Relaxed surfaces of PdSe (P42/m)

Miller indices refer to the conventional cell with roughly a = 6.8 Å, c = 7.0 Å. A slab's termination, or an adsorbate's site, needn't be the most stable one. Unless it was free, the lattice is the bulk crystal's, which may come from another functional.

A (210) slab with C added as an adsorbate (CPd48Se48), relaxed in RPBE with the first 59 atoms held:
97
Lattice="14.1284 0 0 0 15.4615 0 0 0 23.5569" pbc="T T F"
Se 4.615 7.353 5.918
Se 9.513 7.353 5.918
Se 2.229 7.31 5.991
Se 11.899 7.31 5.991
Se 1.746 14.122 6.205
Se 12.382 14.122 6.205
Se 5.187 14.238 6.369
Se 8.941 14.238 6.369
Pd 3.499 5.517 7.223
Pd 10.63 5.517 7.223
Pd 0 12.57 7.247
Pd 3.421 0.147 7.463
Pd 10.707 0.147 7.463
Pd 1.954 9.176 7.55
Pd 4.896 9.202 7.488
Pd 9.232 9.202 7.488
Pd 12.174 9.176 7.55
Pd 3.519 12.738 7.469
Pd 10.609 12.738 7.469
Pd 0 15.288 7.699
Pd 7.064 14.993 7.884
Pd 7.064 2.473 8.304
Se 5.385 4.349 8.347
Se 8.744 4.349 8.347
Pd 0 2.586 8.461
Se 1.685 4.426 8.488
Se 12.444 4.426 8.488
Se 5.143 11.344 8.693
Se 8.986 11.344 8.693
Se 1.824 11.351 8.705
Se 12.304 11.351 8.705
Pd 7.064 6.11 8.88
Se 5.197 0.844 9.011
Se 8.931 0.844 9.011
Pd 0 6.178 9.041
Se 1.794 0.922 9.15
Se 12.334 0.922 9.15
Se 5.47 7.896 9.501
Se 8.658 7.896 9.501
Se 1.597 7.943 9.68
Se 12.531 7.943 9.68
Pd 7.064 12.546 9.796
Pd 0 12.488 10.089
Pd 3.504 14.851 10.401
Pd 10.625 14.851 10.401
Pd 5.009 3.062 10.471
Pd 9.119 3.062 10.471
Pd 3.532 10.823 10.528
Pd 10.596 10.823 10.528
Pd 2.055 3.122 10.586
Pd 12.073 3.122 10.586
Pd 3.56 6.795 10.655
Pd 10.568 6.795 10.655
Pd 7.064 9.158 10.968
Pd 0 9.1 11.261
Se 5.467 13.703 11.377
Se 8.661 13.703 11.377
Se 1.594 13.75 11.556
Se 12.534 13.75 11.556
Pd 7.064 0.035 11.945
Se 5.265 5.356 12
Se 8.863 5.356 12
Se 1.872 5.333 12.053
Se 12.257 5.333 12.053
Pd 0 0.07 12.189
Se 5.181 10.201 12.234
Se 8.948 10.201 12.234
Se 1.918 10.284 12.344
Se 12.211 10.284 12.344
Se 5.406 1.784 12.555
Se 8.722 1.784 12.555
Pd 7.064 3.665 12.568
Se 1.705 1.814 12.718
Se 12.423 1.814 12.718
Pd 0 3.7 12.718
Pd 0 6.655 13.182
Pd 7.064 6.692 13.225
Pd 2.226 12.413 13.544
Pd 11.902 12.413 13.544
Pd 3.527 8.868 13.555
Pd 10.601 8.868 13.555
Pd 3.578 6.014 13.682
Pd 10.55 6.014 13.682
Pd 5.427 12.326 13.691
Pd 8.701 12.326 13.691
Pd 3.634 0.606 13.792
Pd 10.495 0.606 13.792
Pd 7.064 9.752 14.414
C 7.064 11.63 14.393
Se 1.838 7.431 14.719
Se 12.29 7.431 14.719
Se 5.293 7.55 14.804
Se 8.836 7.55 14.804
Se 2.571 14.23 15.125
Se 11.557 14.23 15.125
Se 4.939 14.362 15.16
Se 9.189 14.362 15.16
